Relaxed structures from a DFT study of interstitial H in amorphous In-Ga-Zn oxide (In:Ga:Zn = 2:3:1)

They can include metastable forms and reference structures, such as a clean host or a free molecule. Learned potentials proposed many of the starting structures, and made any amorphous part.

A periodic cell (Ga36HIn24O102Zn12, charge +1), relaxed in r2SCAN:
175
Lattice="12.983 0 0 0 12.983 0 0 0 12.983" pbc="T T T"
O 6.17 2.481 0.003
O 0.084 4.264 0.048
Ga 8.928 4.392 0.097
Ga 4.838 12.079 0.148
In 2.037 9.786 0.237
O 2.971 11.672 0.151
O 5.368 9.981 0.508
Ga 9.906 8.965 0.593
O 6.55 12.34 0.692
In 7.626 1.096 0.817
Ga 4.507 2.492 0.782
Ga 6.279 6.324 0.781
O 0.298 12.604 0.85
Zn 1.665 3.534 1.049
Ga 11.932 5.383 1
Zn 7.227 10.572 1.01
O 12.624 7.122 1.141
O 4.271 0.656 1.321
O 11.732 2.278 1.421
O 8.789 3.068 1.395
H 6.22 4.038 1.384
O 11.254 9.789 1.588
In 2.19 12.933 1.608
O 3.103 8.796 1.738
O 9.367 0.218 1.935
O 6.146 4.846 1.926
In 2.116 6.856 1.96
O 6.331 7.644 1.992
O 9.214 8.008 2.006
Ga 4.906 8.823 1.962
O 0.737 9.991 1.99
Zn 12.173 11.478 1.98
Ga 10.143 1.914 2.118
O 1.69 1.867 2.231
O 1.536 4.896 2.405
Ga 12.342 8.496 2.417
O 4.405 2.927 2.553
Ga 12.854 1.686 2.719
O 6.911 1.665 2.792
O 11.566 5.126 2.783
O 7.809 10.646 2.911
Ga 5.196 1.103 3.02
O 3.774 6.573 3.208
Ga 9.099 11.997 3.307
O 12.292 0.057 3.362
O 0.838 7.787 3.436
O 2.489 11.825 3.406
In 7.878 3.414 3.513
Ga 9.399 9.121 3.462
Ga 0.174 4.636 3.602
In 4.676 4.743 3.598
O 8.466 5.398 3.627
Zn 7.24 6.919 3.588
Ga 1.65 10.126 3.574
O 5.191 9.347 3.718
O 5.338 12.22 3.702
O 9.787 2.424 3.855
In 10.278 6.253 4.038
O 11.139 8.192 3.973
Ga 6.337 10.731 4.043
O 10.232 10.707 3.96
O 0.191 2.904 4.106
Zn 2.265 2.379 4.203
O 4.034 1.213 4.511
O 8.329 8.168 4.692
Ga 3.732 12.346 4.673
O 0.285 10.722 4.773
O 8.522 12.901 4.803
O 6.244 3.815 4.858
O 5.798 6.394 4.945
In 4.168 7.85 4.902
O 2.491 9.198 4.941
O 3.409 3.828 5.096
O 0.52 5.581 5.153
Ga 1.067 7.422 5.227
Ga 9.734 1.247 5.266
Zn 11.558 9.857 5.299
In 0.01 12.79 5.339
O 1.547 1.168 5.651
O 10.869 5.244 5.753
O 6.882 10.659 5.8
In 5.15 2.335 6.007
O 11.124 0.419 6.115
O 2.626 6.836 6.123
O 8.911 2.485 6.348
O 3.488 11.678 6.343
Ga 7.519 12.306 6.309
Ga 2.797 5.012 6.362
Ga 6.281 5.2 6.396
In 7.101 8.436 6.363
O 0.056 8.514 6.352
O 6.45 0.799 6.603
Ga 12.655 4.767 6.607
In 1.606 10.205 6.62
Ga 10.042 3.891 6.691
O 5.025 8.547 6.756
O 10.635 10.575 6.931
O 11.742 3.238 7.121
Ga 1.801 2.12 7.209
O 1.502 3.993 7.223
O 0.459 11.788 7.215
O 7.291 6.509 7.269
O 3.657 1.732 7.431
O 4.389 5.375 7.366
O 6.264 3.515 7.457
Ga 10.586 12.327 7.571
O 8.737 12.683 7.66
Zn 4.584 10.213 7.845
Ga 3.845 12.898 7.787
O 12.818 6.093 7.912
Ga 12.245 7.838 7.898
O 10.411 7.861 7.881
In 7.81 1.734 8.04
O 9.215 4.631 8.075
O 7.971 9.214 8.111
O 2.762 9.339 8.139
Zn 9.076 6.503 8.162
Ga 9.786 9.567 8.194
In 4.027 7.399 8.334
O 5.32 11.939 8.386
O 0.834 1.492 8.616
In 11.773 2.092 8.873
Ga 0.703 12.595 8.863
O 11.645 12.943 8.944
In 5.017 4.143 9.045
O 2.626 12.364 9.009
O 12.762 9.065 9.167
O 9.604 2.076 9.297
O 5.232 9.08 9.431
In 0.606 5.382 9.681
O 2.308 7.043 9.715
Ga 7.067 9.448 9.671
O 6.791 1.166 9.788
Zn 8.867 4.107 9.832
O 9.977 10.3 9.833
O 4.931 6.143 9.917
In 1.72 9.058 9.964
Ga 6.055 12.484 10.001
O 12.361 3.729 10.074
O 6.845 4.184 10.191
O 4.313 2.652 10.323
O 9.094 6.212 10.251
O 7.238 11.125 10.435
O 2.28 4.498 10.507
O 0.779 11.742 10.573
In 6.97 6.219 10.785
Zn 2.907 11.795 10.846
O 12.28 6.504 10.868
In 11.756 9.853 10.899
Ga 9.674 1.704 11.123
Zn 6.207 2.486 11.074
O 7.098 8.282 11.114
Ga 2.7 2.826 11.168
O 4.736 12.428 11.306
In 3.342 6.072 11.409
Ga 10.499 6.602 11.371
O 3.2 9.695 11.351
In 9.112 11.482 11.425
O 11.502 1.596 11.457
O 9.151 3.383 11.6
In 5.116 8.892 11.645
O 1.215 1.88 11.728
Ga 12.684 3.022 11.739
O 0.577 9.202 11.841
In 12.682 12.912 11.92
O 8.687 0.487 12.009
O 10.647 8.322 12.015
O 11.145 11.517 11.981
Zn 0.278 7.322 12.29
O 5.016 6.887 12.523
O 7.599 5.626 12.742
O 2.101 6.871 12.836
O 3.252 3.456 12.883
O 10.4 5.523 12.958
O 8.705 10.179 12.962

A periodic cell (Ga36HIn24O102Zn12, charge +1), relaxed in HSE06:
175
Lattice="12.983 0 0 0 12.983 0 0 0 12.983" pbc="T T T"
O 0.062 4.231 0.063
Ga 8.918 4.391 0.101
Ga 4.838 12.085 0.145
In 2.042 9.803 0.238
O 2.987 11.668 0.176
O 5.38 9.972 0.499
Ga 9.919 9 0.596
O 6.546 12.344 0.676
In 7.624 1.087 0.809
Ga 4.513 2.486 0.786
Ga 6.26 6.319 0.782
O 0.323 12.589 0.826
Zn 1.673 3.541 1.048
Ga 11.924 5.37 0.998
Zn 7.233 10.578 1.001
O 12.591 7.109 1.137
O 4.271 0.657 1.326
O 8.785 3.069 1.399
H 6.209 4.034 1.383
O 11.713 2.255 1.46
O 11.284 9.784 1.595
In 2.194 12.936 1.61
O 3.121 8.755 1.669
O 6.131 4.839 1.918
Ga 4.908 8.818 1.948
O 9.348 0.219 1.959
In 2.131 6.85 1.958
O 6.314 7.625 1.996
O 9.184 8.053 1.98
O 0.768 9.988 1.996
Zn 12.21 11.474 1.977
Ga 10.122 1.91 2.142
O 1.689 1.861 2.223
O 1.531 4.903 2.402
Ga 12.336 8.472 2.418
O 4.402 2.929 2.552
Ga 12.862 1.684 2.729
O 6.903 1.672 2.769
O 11.57 5.106 2.78
O 7.772 10.664 2.911
Ga 5.198 1.104 3.02
O 3.775 6.562 3.205
Ga 9.072 11.982 3.313
O 12.339 0.043 3.361
O 0.831 7.771 3.419
O 2.477 11.853 3.418
In 7.864 3.422 3.489
Ga 9.38 9.093 3.467
Ga 0.179 4.632 3.597
In 4.675 4.738 3.602
O 8.475 5.399 3.616
Zn 7.232 6.911 3.597
Ga 1.636 10.162 3.591
O 5.167 9.343 3.705
O 5.322 12.222 3.708
O 9.748 2.424 3.873
In 10.296 6.2 4.049
O 11.111 8.151 3.961
Ga 6.308 10.726 4.043
O 10.195 10.68 3.959
O 0.211 2.905 4.102
Zn 2.283 2.384 4.2
O 4.062 1.228 4.524
O 8.275 8.193 4.691
Ga 3.725 12.369 4.679
O 6.257 3.804 4.837
O 0.265 10.721 4.779
O 8.521 12.895 4.81
O 5.771 6.373 4.939
In 4.152 7.847 4.892
O 2.482 9.214 4.93
O 3.426 3.842 5.104
O 0.461 5.589 5.146
Ga 1.042 7.409 5.206
Ga 9.722 1.243 5.277
Zn 11.535 9.86 5.288
In 0.024 12.79 5.34
O 1.556 1.161 5.638
O 10.85 5.227 5.775
O 6.857 10.671 5.8
In 5.179 2.342 6.016
O 11.125 0.396 6.085
O 2.607 6.827 6.057
O 3.497 11.684 6.341
Ga 7.514 12.307 6.305
O 8.94 2.456 6.407
Ga 2.809 5.024 6.366
Ga 6.279 5.219 6.383
O 0.056 8.501 6.351
In 7.089 8.453 6.373
O 6.483 0.82 6.626
Ga 12.659 4.763 6.618
In 1.594 10.183 6.617
Ga 10.044 3.881 6.729
O 5.016 8.539 6.747
O 10.642 10.564 6.941
O 11.746 3.24 7.14
Ga 1.816 2.122 7.188
O 1.505 3.99 7.186
O 7.303 6.522 7.237
O 0.481 11.781 7.206
O 3.666 1.727 7.408
O 6.229 3.577 7.431
O 4.353 5.432 7.399
Ga 10.605 12.319 7.553
O 8.752 12.655 7.65
Zn 4.57 10.223 7.827
Ga 3.849 12.903 7.777
O 12.828 6.086 7.929
Ga 12.251 7.831 7.9
O 10.42 7.861 7.893
In 7.863 1.665 8.075
O 9.231 4.636 8.104
O 7.971 9.211 8.115
O 2.751 9.345 8.137
Zn 9.072 6.505 8.167
Ga 9.786 9.561 8.2
In 4.044 7.424 8.36
O 5.318 11.948 8.387
O 0.839 1.492 8.584
Ga 0.722 12.603 8.847
In 11.791 2.087 8.873
O 11.661 12.951 8.916
In 5.037 4.194 9.039
O 2.636 12.377 8.998
O 12.771 9.041 9.184
O 9.626 2.062 9.32
O 5.229 9.097 9.426
In 0.577 5.382 9.709
O 2.333 7.068 9.724
Ga 7.06 9.461 9.669
O 6.792 1.164 9.794
O 9.983 10.289 9.834
Zn 8.862 4.113 9.852
O 4.947 6.165 9.934
In 1.727 9.061 9.968
Ga 6.053 12.483 10
O 12.367 3.711 10.08
O 6.847 4.207 10.192
O 4.312 2.716 10.298
O 9.085 6.226 10.271
O 7.255 11.138 10.417
O 2.256 4.531 10.53
O 0.802 11.768 10.563
In 6.974 6.231 10.806
Zn 2.912 11.808 10.834
O 12.269 6.496 10.895
In 11.751 9.821 10.899
Ga 9.701 1.707 11.146
Zn 6.191 2.508 11.06
O 7.074 8.292 11.105
Ga 2.709 2.86 11.163
O 4.738 12.428 11.306
In 3.339 6.095 11.403
Ga 10.489 6.606 11.394
O 3.201 9.699 11.351
In 9.126 11.486 11.413
O 11.524 1.579 11.478
O 9.159 3.379 11.612
In 5.108 8.893 11.647
O 1.241 1.889 11.698
Ga 12.707 3.002 11.737
O 0.59 9.206 11.841
O 11.16 11.499 11.947
In 12.685 12.887 11.912
O 8.716 0.482 12.017
O 10.642 8.327 12.022
Zn 0.284 7.329 12.305
O 5.009 6.895 12.521
O 7.582 5.618 12.748
O 2.086 6.811 12.845
O 3.261 3.442 12.885
O 6.166 2.462 12.976
O 10.386 5.52 12.968
O 8.728 10.217 12.962

A periodic cell (Ga36HIn24O102Zn12, charge -1), relaxed in r2SCAN:
175
Lattice="12.983 0 0 0 12.983 0 0 0 12.983" pbc="T T T"
O 10.305 5.665 0.008
O 2.908 11.652 0.024
Ga 8.917 4.417 0.095
O 12.936 4.455 0.062
Ga 4.842 12.029 0.13
In 2.068 9.752 0.238
O 6.624 12.266 0.515
Ga 9.93 8.98 0.59
O 5.35 9.949 0.558
In 7.582 1.056 0.789
Ga 6.189 6.21 0.825
Ga 4.925 3.282 0.883
Zn 1.649 3.471 0.91
Ga 11.833 5.517 1.03
Zn 7.222 10.522 1.01
O 0.292 12.664 0.97
O 12.591 7.214 1.136
O 4.308 0.401 1.377
O 11.69 2.211 1.36
O 8.779 3.067 1.361
O 11.217 9.831 1.645
In 2.267 12.939 1.561
O 5.831 4.717 1.799
O 3.076 8.78 1.807
O 9.332 0.212 1.936
In 2.076 6.807 1.967
O 6.295 7.598 1.973
O 9.225 8.02 1.999
Ga 4.883 8.791 1.991
O 0.724 9.982 2.001
Ga 10.111 1.912 2.111
Zn 12.179 11.482 2.053
O 1.686 1.834 2.252
O 1.523 4.816 2.358
Ga 12.342 8.535 2.443
O 4.263 2.852 2.539
Ga 12.849 1.616 2.636
O 6.832 1.657 2.726
O 11.535 5.178 2.803
Ga 5.093 1.11 2.907
O 7.814 10.618 2.909
O 3.686 6.551 3.284
Ga 9.088 11.993 3.308
O 12.198 0.056 3.39
In 7.775 3.431 3.363
O 0.817 7.762 3.447
O 2.505 11.79 3.386
O 8.416 5.4 3.514
Ga 9.408 9.127 3.458
Ga 0.151 4.588 3.558
In 4.609 4.716 3.591
Zn 7.202 6.927 3.566
Ga 1.665 10.111 3.575
O 5.215 9.294 3.748
O 9.7 2.447 3.826
O 5.399 12.2 3.788
O 0.098 2.857 4.046
In 10.212 6.269 4.044
O 11.131 8.203 3.991
O 10.202 10.713 4.01
Ga 6.351 10.69 4.061
Zn 2.233 2.342 4.168
O 4.01 1.178 4.489
Ga 3.755 12.307 4.647
O 8.353 8.121 4.681
O 6.214 3.802 4.808
O 0.282 10.726 4.768
O 8.493 12.912 4.787
O 5.795 6.395 4.93
In 4.148 7.832 4.941
O 2.476 9.181 4.961
O 3.386 3.791 5.114
O 0.525 5.536 5.125
Ga 9.699 1.272 5.235
Ga 1.055 7.395 5.231
Zn 11.563 9.851 5.314
In 12.97 12.802 5.339
O 1.498 1.201 5.669
O 10.855 5.246 5.731
O 6.941 10.611 5.809
In 5.132 2.3 5.971
O 11.084 0.425 6.083
O 2.6 6.816 6.149
Ga 6.294 5.18 6.337
O 3.444 11.649 6.317
Ga 7.502 12.298 6.29
O 8.926 2.489 6.374
Ga 2.8 4.997 6.373
In 7.118 8.406 6.365
O 0.06 8.507 6.359
O 6.45 0.795 6.589
Ga 12.661 4.773 6.601
In 1.605 10.207 6.646
Ga 10.058 3.892 6.69
O 5.044 8.518 6.776
O 10.623 10.577 6.93
O 11.763 3.237 7.112
Ga 1.801 2.12 7.236
O 7.342 6.462 7.21
O 0.425 11.786 7.216
O 1.512 3.993 7.25
O 4.419 5.386 7.33
O 3.65 1.685 7.419
O 6.289 3.505 7.399
Ga 10.561 12.34 7.542
O 8.716 12.673 7.646
Ga 3.801 12.848 7.768
O 12.845 6.094 7.906
Ga 12.297 7.846 7.941
O 10.466 7.874 7.925
Zn 4.579 10.174 7.895
In 7.804 1.72 8.035
O 9.339 4.677 8.103
O 8.017 9.117 8.142
O 2.774 9.285 8.147
Zn 9.093 6.536 8.177
Ga 9.815 9.57 8.222
O 5.31 11.918 8.337
In 4.037 7.365 8.375
O 0.838 1.506 8.659
In 11.772 2.122 8.902
Ga 0.65 12.609 8.871
O 11.615 12.974 8.901
In 5.109 4.2 9.003
O 2.575 12.273 8.966
O 12.842 9.112 9.167
O 9.582 2.093 9.29
O 5.26 9.054 9.439
In 0.65 5.363 9.683
O 2.313 6.939 9.726
Ga 7.083 9.411 9.685
O 6.786 1.112 9.763
Zn 8.928 4.141 9.835
O 10.05 10.354 9.829
O 4.956 6.138 9.932
In 1.791 8.984 10.008
Ga 6.071 12.417 9.964
O 12.319 3.778 10.08
O 6.942 4.188 10.162
O 4.405 2.82 10.297
O 9.088 6.274 10.258
O 7.336 11.116 10.329
O 2.221 4.355 10.555
O 0.734 11.963 10.653
In 6.973 6.206 10.831
O 12.282 6.547 10.825
In 11.815 9.933 10.908
Zn 2.822 12.351 10.92
Zn 6.193 2.462 11.015
Ga 9.683 1.739 11.115
O 7.113 8.277 11.152
H 3.017 1.056 11.34
Ga 2.809 2.708 11.303
O 4.796 12.172 11.256
O 11.526 1.647 11.382
Ga 10.509 6.663 11.358
In 9.121 11.497 11.439
In 3.344 5.859 11.512
O 3.209 9.369 11.465
O 9.326 3.459 11.602
In 5.133 8.816 11.683
Ga 12.594 3.168 11.798
O 0.579 9.222 11.842
O 8.726 0.515 12.002
O 10.68 8.383 12.001
O 11.145 11.557 12.029
In 12.632 0.034 12.071
O 1.141 2.211 12.234
Zn 0.297 7.31 12.274
O 5.013 6.808 12.513
O 7.554 5.595 12.775
O 6.202 2.409 12.902
O 3.451 3.803 12.856
O 2.085 6.828 12.857
O 8.708 10.166 12.95

A periodic cell (Ga36HIn24O102Zn12, charge -1), relaxed in HSE06:
175
Lattice="12.983 0 0 0 12.983 0 0 0 12.983" pbc="T T T"
O 10.289 5.641 0.017
O 2.919 11.644 0.042
Ga 8.9 4.404 0.095
O 12.912 4.431 0.08
Ga 4.832 12.043 0.123
In 2.074 9.76 0.233
O 5.363 9.935 0.549
O 6.609 12.275 0.505
Ga 9.931 9.007 0.6
In 7.58 1.047 0.778
Ga 6.183 6.208 0.828
Ga 4.946 3.286 0.88
Zn 1.668 3.483 0.91
O 0.303 12.637 0.932
Ga 11.82 5.503 1.033
Zn 7.222 10.535 1.002
O 12.543 7.206 1.127
O 4.296 0.403 1.379
O 11.677 2.2 1.408
O 8.777 3.066 1.369
In 2.259 12.947 1.548
O 11.241 9.828 1.646
O 5.844 4.714 1.803
O 3.09 8.75 1.758
O 9.315 0.212 1.955
In 2.099 6.805 1.97
O 6.284 7.58 1.984
O 9.194 8.058 1.986
Ga 4.888 8.785 1.981
O 0.744 9.967 2.009
Ga 10.093 1.905 2.132
Zn 12.21 11.479 2.057
O 1.681 1.827 2.25
O 1.525 4.828 2.358
Ga 12.338 8.517 2.44
O 4.266 2.863 2.528
Ga 12.854 1.632 2.665
O 6.825 1.666 2.701
O 11.541 5.164 2.806
Ga 5.091 1.117 2.896
O 7.778 10.636 2.909
In 7.769 3.436 3.349
O 3.699 6.544 3.275
Ga 9.06 11.98 3.312
O 12.248 0.05 3.393
O 0.805 7.732 3.428
O 2.489 11.818 3.388
O 8.431 5.399 3.528
Ga 9.387 9.105 3.47
Ga 0.163 4.598 3.557
In 4.62 4.714 3.589
Zn 7.202 6.918 3.579
Ga 1.652 10.148 3.587
O 5.194 9.291 3.74
O 9.669 2.439 3.843
O 5.382 12.2 3.788
O 11.105 8.171 3.983
O 10.172 10.692 4.002
O 0.125 2.873 4.056
In 10.234 6.225 4.059
Ga 6.323 10.689 4.063
Zn 2.254 2.348 4.162
O 4.038 1.196 4.491
Ga 3.745 12.331 4.641
O 8.303 8.15 4.688
O 6.228 3.795 4.789
O 0.266 10.727 4.774
O 8.494 12.904 4.796
O 5.773 6.379 4.93
In 4.136 7.83 4.931
O 2.462 9.191 4.946
O 3.408 3.81 5.114
O 0.479 5.549 5.126
Ga 9.689 1.265 5.248
Ga 1.037 7.389 5.212
Zn 11.544 9.854 5.303
In 0 12.801 5.343
O 1.508 1.191 5.653
O 10.841 5.233 5.755
O 6.915 10.624 5.81
In 5.161 2.31 5.971
O 11.088 0.406 6.06
O 2.588 6.812 6.093
Ga 6.291 5.196 6.332
O 3.444 11.657 6.303
Ga 7.496 12.299 6.289
O 8.95 2.465 6.421
Ga 2.814 5.009 6.371
In 7.096 8.418 6.373
O 0.062 8.497 6.358
O 6.48 0.817 6.607
Ga 12.671 4.766 6.614
In 1.601 10.193 6.638
Ga 10.061 3.883 6.723
O 5.028 8.512 6.77
O 10.63 10.571 6.937
O 11.765 3.24 7.134
Ga 1.818 2.123 7.208
O 1.517 3.99 7.209
O 7.346 6.476 7.19
O 0.445 11.779 7.211
O 3.662 1.686 7.385
O 6.255 3.556 7.376
O 4.386 5.433 7.362
Ga 10.58 12.336 7.53
O 8.731 12.652 7.636
Ga 3.811 12.856 7.744
O 12.849 6.081 7.929
Ga 12.295 7.832 7.933
O 10.466 7.869 7.92
Zn 4.563 10.181 7.891
In 7.849 1.663 8.063
O 9.339 4.673 8.124
O 8.006 9.12 8.137
Zn 9.086 6.53 8.18
O 2.757 9.296 8.151
Ga 9.806 9.56 8.21
O 5.311 11.925 8.328
In 4.045 7.384 8.399
O 0.843 1.514 8.62
O 11.633 0 8.88
In 11.792 2.12 8.904
O 2.594 12.307 8.949
Ga 0.677 12.625 8.854
In 5.114 4.238 8.999
O 12.836 9.074 9.185
O 9.607 2.077 9.312
O 5.253 9.066 9.434
In 0.635 5.371 9.716
O 2.32 6.955 9.73
Ga 7.074 9.417 9.678
O 6.794 1.105 9.768
Zn 8.911 4.136 9.849
O 10.032 10.316 9.826
O 4.966 6.159 9.946
In 1.788 8.982 10.013
Ga 6.064 12.414 9.96
O 12.347 3.751 10.095
O 6.931 4.206 10.161
O 4.399 2.847 10.26
O 9.078 6.272 10.273
O 7.337 11.12 10.315
O 2.227 4.393 10.561
O 0.785 12.032 10.643
In 6.972 6.211 10.845
O 12.269 6.535 10.856
In 11.777 9.846 10.904
Zn 2.828 12.425 10.903
Zn 6.174 2.473 10.999
Ga 9.711 1.734 11.136
O 7.091 8.28 11.136
O 4.793 12.177 11.25
Ga 2.835 2.752 11.311
H 3.091 1.098 11.395
O 11.548 1.63 11.423
Ga 10.493 6.642 11.382
In 9.122 11.488 11.419
In 3.345 5.887 11.514
O 3.204 9.332 11.472
O 9.307 3.441 11.61
In 5.129 8.813 11.689
Ga 12.627 3.145 11.81
O 0.58 9.231 11.839
O 8.76 0.497 12.01
O 10.653 8.364 12.015
O 11.149 11.506 11.974
In 12.607 12.956 12.052
O 1.198 2.25 12.24
Zn 0.295 7.318 12.296
O 5.012 6.813 12.518
O 3.489 3.833 12.849
O 7.542 5.586 12.775
O 6.21 2.403 12.892
O 2.07 6.794 12.869
O 8.72 10.194 12.949

A periodic cell (Ga36HIn24O102Zn12, charge -1), relaxed in r2SCAN:
175
Lattice="12.983 0 0 0 12.983 0 0 0 12.983" pbc="T T T"
O 10.246 5.64 0.027
O 2.877 11.581 0.026
Ga 8.82 4.436 0.086
O 4.597 4.801 0.064
In 2.087 9.592 0.194
Ga 4.798 12.048 0.238
Ga 9.831 9.017 0.54
O 5.352 10.034 0.575
In 7.69 1.036 0.74
H 3.857 4.681 0.681
Ga 5.948 6.052 0.755
O 0.234 12.666 0.856
Ga 11.835 5.356 0.975
O 6.471 12.389 1.034
O 12.565 7.105 1.143
Zn 7.225 10.615 1.065
Zn 2.213 3.279 1.175
Ga 5.459 3.135 1.289
O 4.162 0.426 1.41
O 11.695 2.288 1.438
O 8.762 3.089 1.391
O 11.165 9.8 1.599
In 2.156 12.807 1.583
O 9.044 8.117 1.937
Ga 4.89 8.773 1.949
O 3.066 8.885 1.931
O 0.69 9.953 1.917
Zn 12.154 11.455 1.907
O 9.309 0.276 1.986
In 2.011 6.802 1.984
O 6.103 7.403 1.965
O 6.281 4.646 2.132
Ga 10.11 1.987 2.155
O 1.437 4.807 2.244
O 1.675 1.711 2.312
O 3.939 3.336 2.275
Ga 12.3 8.512 2.368
O 6.536 1.899 2.548
Ga 12.837 1.609 2.672
O 11.526 5.084 2.776
Ga 5.269 0.618 2.865
O 7.821 10.649 2.952
O 12.2 0.004 3.335
O 3.602 6.527 3.292
Ga 9.115 12.002 3.336
In 7.787 3.56 3.407
O 0.798 7.819 3.435
Ga 9.367 9.13 3.429
O 2.494 11.719 3.403
Ga 0.159 4.53 3.522
Zn 7.237 6.931 3.469
Ga 1.703 9.978 3.48
In 4.676 4.789 3.662
O 8.496 5.475 3.715
O 5.286 9.204 3.723
O 9.64 2.471 3.865
O 11.085 8.178 3.92
O 5.346 12.054 3.891
O 10.213 10.699 3.993
Zn 2.306 2.303 4.143
O 0.152 2.825 4.095
In 10.336 6.216 4.098
Ga 6.385 10.58 4.124
O 4.104 1.177 4.328
O 8.243 8.207 4.634
O 0.302 10.644 4.716
Ga 3.63 12.363 4.712
O 8.438 12.939 4.771
O 6.252 3.767 4.9
In 4.151 7.801 4.912
O 2.507 9.143 4.942
O 5.763 6.336 4.953
O 3.431 3.743 5.115
O 0.485 5.514 5.082
Ga 1.055 7.338 5.204
Ga 9.665 1.278 5.268
Zn 11.573 9.815 5.263
In 12.96 12.717 5.278
O 1.602 1.033 5.561
O 10.887 5.243 5.823
O 6.901 10.605 5.881
O 11.071 0.379 6.031
In 5.116 2.272 5.95
O 2.592 6.764 6.129
O 0.035 8.431 6.316
Ga 7.482 12.295 6.302
O 8.899 2.492 6.402
Ga 2.803 4.946 6.367
Ga 6.262 5.128 6.415
In 7.102 8.345 6.355
O 3.444 11.658 6.381
O 6.422 0.778 6.595
Ga 12.686 4.704 6.604
In 1.572 10.139 6.573
Ga 10.042 3.886 6.745
O 5.031 8.501 6.745
O 10.64 10.553 6.88
Ga 1.772 2.027 7.128
O 11.732 3.185 7.105
O 1.492 3.896 7.148
O 0.45 11.742 7.171
O 7.291 6.437 7.257
O 3.621 1.656 7.388
O 4.363 5.343 7.382
O 6.191 3.457 7.496
Ga 10.539 12.312 7.51
O 8.705 12.679 7.633
Zn 4.59 10.196 7.787
O 12.914 6.016 7.927
Ga 12.29 7.739 7.899
O 10.458 7.793 7.859
Ga 3.773 12.854 7.855
In 7.741 1.75 8.045
O 9.256 4.644 8.136
O 8.065 9.102 8.065
O 2.768 9.31 8.097
Zn 9.053 6.51 8.213
Ga 9.873 9.51 8.159
In 4.019 7.384 8.335
O 5.274 11.93 8.403
O 0.764 1.398 8.489
Ga 0.633 12.532 8.835
In 11.744 2.067 8.887
O 11.573 12.924 8.889
In 4.947 4.143 9.104
O 12.779 9.042 9.093
O 2.575 12.339 9.119
O 9.529 2.076 9.282
O 5.298 9.13 9.367
Ga 7.138 9.454 9.579
O 2.313 7.019 9.716
O 6.677 1.183 9.767
In 0.623 5.357 9.789
O 10.061 10.308 9.767
Zn 8.774 4.131 9.862
O 4.933 6.182 9.895
In 1.714 9.031 9.92
O 12.374 3.7 10.029
Ga 6.081 12.459 9.986
O 6.797 4.221 10.209
O 9.029 6.251 10.281
O 7.352 11.154 10.279
O 4.172 2.785 10.499
O 0.571 11.61 10.486
In 6.905 6.301 10.838
O 12.211 6.543 10.833
In 11.851 9.966 10.847
O 2.205 4.59 10.886
Zn 2.951 11.716 10.903
Ga 9.617 1.729 11.101
Zn 6.054 2.509 11.051
O 7.187 8.379 11.066
O 3.213 9.656 11.277
In 9.173 11.473 11.34
O 11.428 1.6 11.401
Ga 10.442 6.665 11.39
O 4.878 12.18 11.369
In 3.408 6.198 11.491
O 9.157 3.415 11.615
In 5.218 9.101 11.583
O 1.081 1.787 11.652
Ga 2.684 2.927 11.702
Ga 12.643 3.022 11.741
O 0.572 9.163 11.792
O 8.645 0.449 11.931
In 12.713 12.972 11.882
O 10.622 8.405 11.984
O 11.149 11.558 12.008
Zn 0.216 7.299 12.285
O 5.042 7.212 12.433
O 7.428 5.588 12.763
O 6.293 2.338 12.893
O 12.899 4.375 12.893
O 2.118 7.162 12.898
O 8.658 10.288 12.941
